Relaxed structures: Fm-3m LaSe(100) on I41/amd Sn(100)

6 cells of LaSe(100) on 6 of Sn(100), with [03-1] along [001]; the film is strained by +3.2% and −2.6% in the plane and +0.1% along its normal. The learned potential PET-MAD placed the film on the substrate, for up to three pairs of terminations. DFT then relaxed up to 6 Å on each side of the interface, with the rest of the substrate held and the rest of the film rigid, and the same atoms of each slab alone.

The interface (24 La, 24 Se and 48 Sn atoms), relaxed in r2SCAN+rVV10:
96
Lattice="-9.5558 0 0 -3.1853 -11.6729 0 0 0 34.56" pbc="T T F"
Sn -9.995 -11.669 6.837
Sn -6.81 -11.669 6.837
Sn -3.624 -11.669 6.837
Sn -9.994 -8.751 6.798
Sn -6.809 -8.751 6.798
Sn -3.623 -8.751 6.798
Sn -9.995 -5.833 6.837
Sn -6.81 -5.833 6.837
Sn -3.624 -5.833 6.837
Sn -9.994 -2.914 6.798
Sn -6.809 -2.914 6.798
Sn -3.623 -2.914 6.798
Sn -11.319 -8.756 9.537
Sn -8.133 -8.756 9.537
Sn -4.948 -8.756 9.537
Sn -8.133 -2.92 9.537
Sn -4.948 -2.92 9.537
Sn -1.763 -2.92 9.537
Sn -8.607 -5.838 9.556
Sn -5.422 -5.838 9.556
Sn -2.237 -5.838 9.556
Sn -8.607 -0.002 9.556
Sn -5.422 -0.002 9.556
Sn -2.237 -0.002 9.556
Sn -3.21 -11.623 12.524
Sn -6.327 -11.531 12.537
Sn -10.585 -8.847 12.547
Sn -7.448 -8.803 12.473
Sn -7.078 -3.069 12.506
Sn -10.243 -2.941 12.495
Sn -6.364 -0.099 12.53
Sn -4.189 -8.646 12.618
Sn -9.53 -5.939 12.557
Sn -3.084 -5.737 12.579
Sn -3.934 -2.8 12.558
Sn -6.314 -5.973 12.774
Sn -8.738 -9.552 15.218
Sn -11.111 -5.774 15.248
Sn -4.545 -4.951 15.247
Sn -11.701 -8.746 15.308
Sn -5.125 -7.949 15.345
Sn -8.081 -6.586 15.259
Sn -12.575 -11.652 15.4
Sn -5.975 -10.845 15.368
Sn -7.364 -3.628 15.378
Sn -10.309 -2.874 15.379
Sn -3.681 -2.044 15.402
Sn -6.43 -0.778 15.384
La -10.735 -10.648 18.001
La -7.001 -8.729 17.998
La -3.323 -6.819 17.971
La -9.187 -4.783 17.963
La -1.736 -0.972 17.998
La -5.488 -2.874 18.06
Se -7.833 -11.626 18.626
Se -4.106 -9.721 18.615
Se -9.936 -7.721 18.589
Se -6.251 -5.807 18.595
Se -2.561 -3.9 18.615
Se -8.378 -1.885 18.627
Se -10.766 -10.664 21.394
Se -7.052 -8.723 21.382
Se -3.338 -6.785 21.384
Se -9.174 -4.831 21.387
Se -5.463 -2.888 21.391
Se -1.749 -0.947 21.396
La -4.132 -9.702 21.545
La -9.971 -7.746 21.534
La -6.257 -5.808 21.54
La -2.541 -3.868 21.542
La -7.851 -11.64 21.55
La -8.385 -1.91 21.55
Se -7.851 -11.642 24.53
Se -4.135 -9.697 24.53
Se -9.975 -7.751 24.53
Se -6.258 -5.806 24.53
Se -2.542 -3.86 24.53
Se -8.382 -1.915 24.53
La -10.769 -10.671 24.565
La -7.053 -8.725 24.565
La -3.337 -6.78 24.565
La -9.177 -4.834 24.565
La -5.461 -2.889 24.565
La -1.744 -0.943 24.565
La -7.85 -11.643 27.426
La -4.134 -9.698 27.426
La -9.974 -7.752 27.426
La -6.258 -5.807 27.426
La -2.541 -3.861 27.426
La -8.381 -1.916 27.426
Se -10.767 -10.669 27.714
Se -7.051 -8.723 27.714
Se -3.335 -6.778 27.714
Se -9.174 -4.833 27.714
Se -5.458 -2.887 27.714
Se -1.742 -0.942 27.714

The strained slab of Fm-3m LaSe(100) alone (24 La and 24 Se atoms), relaxed in r2SCAN+rVV10:
48
Lattice="-9.5558 0 0 -3.1853 -11.6729 0 0 0 22.4" pbc="T T F"
Se -7.879 -11.647 6.484
Se -4.163 -9.702 6.485
Se -10.003 -7.756 6.484
Se -6.286 -5.811 6.484
Se -2.57 -3.865 6.485
Se -8.41 -1.919 6.485
La -10.798 -10.674 6.787
La -7.083 -8.729 6.787
La -3.367 -6.783 6.787
La -9.206 -4.838 6.787
La -5.49 -2.892 6.787
La -1.774 -0.947 6.787
La -7.879 -11.648 9.618
La -4.163 -9.702 9.618
La -10.003 -7.757 9.618
La -6.287 -5.811 9.618
La -2.571 -3.866 9.618
La -8.41 -1.92 9.618
Se -10.8 -10.675 9.716
Se -7.083 -8.73 9.717
Se -3.367 -6.784 9.716
Se -9.207 -4.839 9.717
Se -5.49 -2.893 9.717
Se -1.774 -0.948 9.716
Se -7.88 -11.648 12.688
La -10.798 -10.677 12.724
Se -4.164 -9.702 12.688
La -7.082 -8.731 12.724
Se -10.003 -7.757 12.688
La -3.366 -6.786 12.724
Se -6.287 -5.811 12.688
La -9.205 -4.84 12.724
Se -2.571 -3.866 12.688
La -5.489 -2.895 12.724
Se -8.411 -1.92 12.688
La -1.773 -0.949 12.724
La -7.879 -11.649 15.584
La -4.163 -9.703 15.584
La -10.002 -7.758 15.584
La -6.286 -5.812 15.584
La -2.57 -3.867 15.584
La -8.41 -1.921 15.584
Se -10.796 -10.675 15.873
Se -7.08 -8.729 15.873
Se -3.363 -6.784 15.873
Se -9.203 -4.838 15.873
Se -5.487 -2.893 15.873
Se -1.771 -0.947 15.873
